Relaxed surfaces of Zn2SiO4 (P4122)

Miller indices refer to the conventional cell with roughly a = 5.8 Å, c = 8.2 Å. A slab's termination, or an adsorbate's site, needn't be the most stable one. Unless it was free, the lattice is the bulk crystal's, which may come from another functional.

A (001) slab (64 O, 16 Si and 32 Zn atoms), relaxed in r2SCAN:
112
Lattice="8.2375 0 0 0 8.2375 0 0 0 29.8827" pbc="T T F"
O 0.808 6.625 7.387
Zn 2.506 7.408 7.529
O 4.928 2.491 7.721
O 1.162 3.442 7.729
O 5.115 7.514 7.663
Zn 3.093 3.128 7.867
Zn 7.136 7.129 7.868
O 2.78 5.305 7.988
Si 5.221 0.905 8.141
O 6.919 0.888 8.094
Si 0.998 5.067 8.117
O 3.171 0.801 8.173
O 7.451 5.06 8.229
Zn 0.031 2.133 8.736
Zn 4.28 6.191 8.949
O 4.918 0.947 9.83
Zn 5.169 3.071 9.815
O 0.905 5.195 9.841
O 1.288 0.947 9.874
Si 3.047 0.978 9.935
O 5.463 5.043 9.888
Si 7.218 5.098 9.932
O 3.14 2.741 9.959
O 7.232 6.875 10.016
O 7.295 3.277 10.13
Zn 0.919 7.244 10.121
O 3.106 7.372 10.162
Zn 2.115 4.09 10.964
Zn 6.207 8.235 10.995
O 3.106 0.834 11.742
O 7.249 4.947 11.737
O 7.273 1.355 11.889
Si 7.227 3.113 11.922
O 3.149 5.468 11.901
Zn 1.033 1.068 11.966
O 5.464 3.138 11.973
Zn 5.141 5.126 11.96
Si 3.106 7.229 11.96
O 0.831 3.155 12.146
O 1.34 7.28 12.087
O 4.934 7.263 12.148
Zn 4.115 2.074 12.921
Zn 8.205 6.169 12.966
O 7.387 3.157 13.731
O 3.278 7.268 13.753
Si 0.983 3.123 13.945
O 2.75 3.151 13.866
Si 5.103 7.239 13.942
O 6.863 7.281 13.863
Zn 7.183 1.051 13.953
O 0.944 1.365 14.03
Zn 3.073 5.151 13.955
O 5.072 5.475 14.023
O 5.073 0.835 14.138
O 0.961 4.949 14.147
Zn 2.031 0.007 14.939
Zn 6.15 4.112 14.943
O 0.954 3.283 15.745
O 5.08 7.407 15.735
Si 5.102 0.995 15.938
O 5.063 2.753 15.853
Zn 3.064 3.068 15.93
Si 0.984 5.117 15.941
O 0.953 6.882 15.86
Zn 7.192 7.206 15.927
O 6.869 0.968 16.017
O 2.744 5.076 16.02
O 7.397 5.088 16.129
O 3.269 0.962 16.152
Zn 4.086 6.188 16.917
Zn 8.234 2.044 16.962
O 4.95 0.964 17.737
O 0.815 5.094 17.735
O 5.459 5.076 17.795
O 1.346 0.981 17.91
Zn 5.152 3.05 17.917
Si 7.225 5.127 17.923
Zn 1.022 7.23 17.923
Si 3.108 1.006 17.961
O 3.154 2.764 17.993
O 7.268 6.888 17.982
O 7.225 3.285 18.141
O 3.13 7.409 18.145
Zn 6.234 0.029 18.919
Zn 2.088 4.121 18.887
O 7.224 4.984 19.72
O 3.176 0.842 19.753
Zn 5.038 5.113 19.762
O 7.259 1.378 19.924
Si 7.166 3.141 19.948
O 3.113 5.481 19.867
O 5.407 3.172 20.009
O 5.023 7.161 20.041
O 1.344 7.313 19.995
Si 3.099 7.258 19.95
Zn 1.05 1.048 20.067
O 0.799 3.172 20.053
Zn 0.161 6.165 20.933
Zn 4.149 1.985 21.147
Si 1.103 3.214 21.742
O 7.29 3.318 21.71
O 3.333 7.296 21.653
O 2.8 3.231 21.789
Si 5.116 7.289 21.766
O 6.899 7.052 21.895
Zn 7.212 0.991 22.015
Zn 3.017 5.227 22.015
O 5.28 0.677 22.153
O 0.81 1.627 22.162
O 0.997 4.843 22.22
Zn 6.624 4.948 22.354
O 4.927 5.731 22.496

A (001) slab (32 O, 8 Si and 16 Zn atoms), relaxed in r2SCAN with the first 23 atoms held:
56
Lattice="5.8248 0 0 0 5.8248 0 0 0 29.0845" pbc="T T F"
O 1.636 2.816 11.754
O 4.185 0.281 11.876
O 1.64 0.281 12.028
Zn 0 1.468 11.952
Si 2.912 1.501 11.952
O 4.188 2.816 12.15
Zn 1.443 4.381 12.949
O 3.008 1.636 13.747
Zn 4.356 0 13.945
Si 4.324 2.912 13.945
O 5.543 4.185 13.869
O 5.543 1.64 14.021
O 3.008 4.188 14.143
Zn 1.443 1.443 14.941
O 4.188 3.008 15.74
Si 2.912 4.324 15.938
Zn 0 4.356 15.938
O 1.64 5.543 15.862
O 4.185 5.543 16.014
O 1.636 3.008 16.136
Zn 4.381 1.443 16.934
O 2.816 4.188 17.732
O 0.281 1.64 17.854
Zn 2.223 1.316 7.206
O 1.754 5.286 7.517
O 4.182 3.16 7.677
Zn 5.816 4.352 7.881
O 4.201 5.6 8.025
Si 3.044 4.324 8.119
O 1.702 2.95 8.165
Zn 4.43 1.541 8.879
O 0.299 1.598 9.846
O 2.805 4.242 9.813
Si 1.5 2.875 9.96
O 0.279 4.155 9.963
O 2.826 1.639 10.133
Zn 1.43 5.782 10.064
Zn 4.422 4.388 11.031
Si 1.489 2.901 17.962
O 0.281 4.186 17.964
Zn 1.448 5.816 18.003
O 2.802 1.625 18.109
Zn 4.398 4.451 18.901
O 1.637 2.82 19.738
O 4.237 0.32 19.826
Si 2.933 1.496 19.919
O 1.682 0.251 20.017
O 4.225 2.846 19.979
Zn 0.081 1.446 20.096
Zn 1.507 4.36 21.126
O 3.053 1.689 21.665
Si 4.311 3.03 21.688
O 5.525 4.268 21.804
Zn 4.298 0.044 21.961
O 5.368 1.768 22.1
O 3.175 4.208 22.125

A (110) slab (48 O, 12 Si and 24 Zn atoms), relaxed in r2SCAN:
84
Lattice="7.9714 0 0 0 8.2375 0 0 0 26.2963" pbc="T T F"
Zn 1.604 5.751 7.634
O 0.313 0.99 7.793
O 3.583 5.579 7.793
O 5.557 7.126 7.811
O 2.165 7.539 7.787
O 2.019 2.734 7.858
O 3.76 0.806 8.031
Zn 7.91 2.91 8.006
Zn 5.848 5.22 8.027
Si 1.979 1.069 8.165
Si 3.918 7.293 8.168
O 5.946 3.306 8.312
O 0.039 5.01 8.254
Zn 6.939 8.224 8.781
Zn 3.066 3.957 8.913
O 1.945 0.988 9.865
O 3.929 7.226 9.862
Zn 4.081 1.076 10.022
Si 6.003 3.153 10.033
O 7.908 6.877 10.048
O 6.1 1.377 10.051
O 7.788 3.305 10.13
O 6.193 5 10.144
Si 0.002 5.106 10.076
O 4.213 3.176 10.246
O 1.799 5.085 10.206
Zn 1.928 7.269 10.194
Zn 0.965 2.083 11.145
Zn 4.994 6.184 11.146
O 5.796 3.15 11.91
O 0.211 5.095 11.915
O 3.94 1.368 12.041
Zn 6.015 1.059 12.073
Si 4.003 3.129 12.083
O 2.206 3.29 12.054
O 3.786 4.955 12.068
Si 1.998 5.099 12.085
O 2.045 6.862 12.118
Zn 7.932 7.187 12.099
O 5.904 7.315 12.439
O 0.082 0.948 12.454
Zn 3.01 0.021 13.133
Zn 6.995 4.098 13.163
O 4.068 3.171 13.843
O 1.919 5.041 13.857
O 6.191 0.828 14.242
Si 0.017 0.989 14.213
Zn 2.029 3.06 14.223
Zn 3.946 5.169 14.198
O 6.031 5.494 14.178
Si 5.983 7.258 14.211
O 7.772 7.402 14.229
O 7.926 2.751 14.255
O 1.81 0.969 14.386
O 4.197 7.261 14.381
Zn 4.95 2.036 15.151
Zn 1.009 6.173 15.15
O 0.227 0.943 16.05
Zn 5.913 5.087 16.102
O 5.785 7.272 16.091
O 3.802 0.814 16.166
O 2.115 2.742 16.245
O 3.922 5.479 16.249
Si 3.987 7.251 16.22
O 2.208 7.357 16.152
Si 2.017 0.966 16.264
Zn 0.095 3.043 16.274
O 5.93 3.131 16.432
O 7.914 5.13 16.435
Zn 7.052 0.161 17.383
Zn 2.953 4.132 17.515
O 1.96 0.813 17.984
O 4.024 7.346 18.042
Si 5.965 3.049 18.132
Si 7.904 5.064 18.128
Zn 3.925 1.209 18.29
O 7.746 3.313 18.265
Zn 1.863 7.136 18.269
O 6.005 1.385 18.439
O 4.298 3.129 18.503
O 6.15 4.817 18.51
O 1.572 5.23 18.485
O 7.568 6.777 18.503
Zn 5.59 6.605 18.662

A (103) slab (80 O, 20 Si and 40 Zn atoms), relaxed in r2SCAN with the first 49 atoms held:
140
Lattice="5.8248 0 0 0 19.2067 0 0 0 25.9126" pbc="T T F"
O 2.816 4.879 10.842
O 1.636 0.001 10.877
O 3.008 14.155 10.992
Zn 1.468 3.308 11.341
Si 4.324 12.912 11.341
O 3.008 11.669 11.69
O 2.816 1.737 11.84
O 1.636 6.615 11.805
O 5.543 11.786 11.938
O 1.64 16.101 11.993
O 0.281 1.848 12.091
O 4.185 16.164 12.131
O 4.188 6.78 12.166
Zn 1.443 8.535 12.242
Zn 4.381 18.115 12.253
Si 1.501 0.659 12.55
Zn 0 5.471 12.545
Si 2.912 5.501 12.531
Zn 4.356 10.262 12.55
Si 2.912 15.023 12.568
Zn 0 15.053 12.555
Zn 4.381 2.409 12.847
Zn 1.443 11.989 12.857
O 4.188 13.744 12.934
O 4.185 4.36 12.968
O 0.281 18.676 13.008
O 1.64 4.423 13.107
O 5.543 8.738 13.161
O 1.636 13.908 13.295
O 2.816 18.787 13.26
O 3.008 8.855 13.409
Si 4.324 7.612 13.758
Zn 1.468 17.216 13.758
O 3.008 6.369 14.108
O 1.636 1.316 14.222
O 2.816 15.644 14.257
O 5.543 6.486 14.356
O 1.64 10.801 14.41
O 4.185 10.865 14.549
O 0.281 15.755 14.509
O 4.188 1.481 14.583
Zn 1.443 3.236 14.66
Zn 4.381 12.816 14.67
Si 2.912 0.201 14.949
Zn 0 0.172 14.962
Zn 4.356 4.963 14.967
Si 2.912 9.724 14.986
Zn 0 9.753 14.972
Si 1.501 14.566 14.967
O 0.64 1.922 6.926
O 2.555 12.05 6.914
O 1.628 17.22 7.028
O 1.967 7.159 7.061
O 4.53 7.667 7.322
O 0.011 12.75 7.409
O 4.155 17.371 7.438
Zn 1.424 19.153 7.421
Zn 0.224 6.37 7.587
Zn 4.542 9.584 7.567
Zn 5.774 16.15 7.62
Si 1.2 11.737 7.696
Zn 3.996 13.005 7.69
Zn 4.776 1.594 7.758
Si 3.32 6.645 7.813
O 0.498 10.183 7.762
O 4.226 5.253 7.879
Si 2.763 16.29 7.887
Zn 1.313 3.27 8.017
O 3.966 15.022 7.953
O 1.512 15.205 8.36
O 3.082 0.346 8.509
O 1.485 5.052 8.546
O 5.614 19.192 8.505
Zn 1.558 8.654 8.624
O 3.032 9.946 8.579
Si 4.325 18.171 8.971
O 2.933 6.966 9.438
O 1.6 11.901 9.387
O 2.966 17.062 9.424
O 4.241 2.329 9.611
O 0.416 7.192 9.589
O 1.676 2.215 9.652
Zn 4.359 4.34 9.653
O 4.182 12.042 9.75
Zn 1.396 13.872 9.729
O 5.447 17.02 9.662
Zn 4.335 15.445 10.03
Si 2.943 1.142 10.107
Si 1.496 5.904 10.078
Si 2.975 10.745 10.084
Zn 0.027 1.117 10.171
Zn 0.053 10.813 10.161
Zn 4.507 7.72 10.401
Zn 1.342 17.284 10.46
O 4.166 19.113 10.551
O 0.206 4.811 10.666
O 4.299 9.634 10.667
O 1.656 9.717 10.686
O 5.542 14.028 10.765
Zn 4.387 16.339 15.094
Zn 1.432 6.675 15.171
O 4.159 8.428 15.402
O 0.298 13.347 15.426
O 4.189 18.307 15.431
O 1.623 18.377 15.573
O 5.562 3.446 15.662
O 1.578 8.578 15.687
O 2.828 13.495 15.681
O 3.008 3.648 15.763
Si 4.326 2.301 16.215
Zn 1.535 11.971 16.263
O 2.993 1.14 16.554
O 1.635 15.258 16.65
O 2.81 10.303 16.691
O 4.289 15.393 16.807
O 5.508 1.161 16.885
O 1.6 5.534 16.881
O 0.344 10.452 17.117
Zn 1.328 17.126 17.152
Si 2.889 4.332 17.33
Zn 4.229 7.661 17.255
Si 1.422 9.165 17.287
Zn 1.403 1.767 17.414
Zn 4.396 11.191 17.404
Zn 0.08 14.003 17.399
Zn 4.378 18.817 17.428
Zn 5.764 4.389 17.531
O 4.055 5.595 17.451
Si 2.964 14.08 17.456
O 4.141 3.161 17.742
O 4.288 13.002 17.761
O 0.182 8.089 17.882
O 1.712 13.089 17.967
O 2.988 17.616 18.086
O 1.655 3.519 18.178
O 2.605 8.346 18.204
Si 4.035 16.351 18.153
O 5.454 17.213 18.226
Zn 1.498 6.785 18.309
O 3.263 15.116 18.874

A (112) slab (64 O, 16 Si and 32 Zn atoms), relaxed in r2SCAN:
112
Lattice="8.2375 0 0 0 11.463 0 0 0 25.4404" pbc="T T F"
O 5.599 9.326 6.907
Zn 2.798 0.895 7.091
O 0.472 9.377 7.056
O 0.817 0.495 7.315
O 4.472 1.594 7.523
Si 7.076 9.21 7.47
O 1.838 2.652 7.742
O 7.289 7.748 8.23
Zn 4.136 9.053 8.223
O 2.704 10.552 8.174
Zn 4.087 3.299 8.321
Si 0.947 10.552 8.314
Zn 5.91 0.621 8.37
Zn 1.155 7.753 8.381
Si 0.7 1.764 8.536
Zn 1.245 4.517 8.518
O 3.174 4.957 8.458
O 3.058 7.489 8.456
O 7.255 10.527 8.517
O 7.298 2.009 8.614
O 7.449 4.588 8.674
Zn 6.441 6.142 8.788
O 1.039 0.469 9.63
Si 3.114 6.212 9.646
O 0.966 9.371 9.643
O 1.309 6.244 9.733
O 5.451 3.299 9.812
Si 7.189 3.325 9.84
Zn 3.035 0.228 9.877
O 0.724 3.018 9.871
O 4.927 6.384 9.912
O 4.998 0.154 10.072
O 5.08 9.061 10.137
Zn 7.287 9.114 10.106
O 3.091 4.91 10.991
O 3.254 7.466 11.078
Zn 5.086 1.853 11.25
Zn 0.018 6.115 11.228
O 6.848 7.536 11.192
Si 5.057 7.606 11.244
Zn 8.18 0.444 11.344
O 7.149 2.102 11.33
Zn 2.046 3.284 11.323
O 7.206 4.437 11.272
Zn 5.059 4.705 11.284
Zn 2.015 8.952 11.311
Si 5.072 10.407 11.335
O 3.095 1.624 11.499
O 3.221 10.494 11.5
O 6.834 10.479 11.489
O 5.028 6.386 12.533
O 5.045 8.954 12.455
O 4.873 0.182 12.629
Zn 2.992 6.126 12.603
O 1.297 0.259 12.717
Si 3.056 0.338 12.75
O 5.416 3.334 12.723
Si 7.175 3.255 12.691
O 0.754 3.411 12.811
Zn 7.111 8.93 12.837
O 0.909 8.67 12.908
O 0.926 6.101 12.986
O 7.214 1.969 13.941
O 7.34 4.562 13.941
O 2.715 4.577 13.951
Zn 6.165 0.309 14.117
O 3.031 1.491 14.11
Zn 4.062 3.149 14.097
Si 0.953 4.649 14.105
Zn 6.134 6.104 14.13
Zn 0.968 1.74 14.191
Si 0.938 7.45 14.197
O 2.73 7.52 14.248
Zn 4.137 8.941 14.213
Zn 0.94 10.351 14.157
O 3.087 10.619 14.168
O 7.373 7.59 14.362
O 7.21 10.146 14.449
Zn 3.168 5.941 15.334
O 0.961 5.995 15.303
O 0.879 3.439 15.369
O 0.809 8.672 15.528
O 1.333 0.294 15.628
Si 3.07 0.268 15.6
O 4.843 0.574 15.57
Zn 7.153 3.365 15.563
O 5.428 8.812 15.707
O 5.158 3.124 15.81
O 5.085 5.685 15.797
Si 7.233 8.844 15.794
Zn 2.322 8.914 16.653
O 3.18 1.584 16.826
O 3.33 10.467 16.767
Si 4.819 1.829 16.905
O 3.136 4.529 16.923
Zn 5.364 10.538 16.923
O 7.177 7.567 16.984
O 7.293 10.099 16.982
Zn 8.206 0.294 17.12
Zn 1.791 2.972 17.07
Si 5.066 4.504 17.126
Zn 5.274 7.303 17.06
Zn 0.017 6.003 17.218
O 3.171 7.307 17.21
O 6.823 4.504 17.267
O 5.957 0.941 17.699
O 0.353 1.999 17.917
Si 2.958 5.846 17.97
O 4.936 3.098 18.126
Zn 6.917 2.698 18.35
O 4.59 5.679 18.384
O 1.48 5.73 18.534
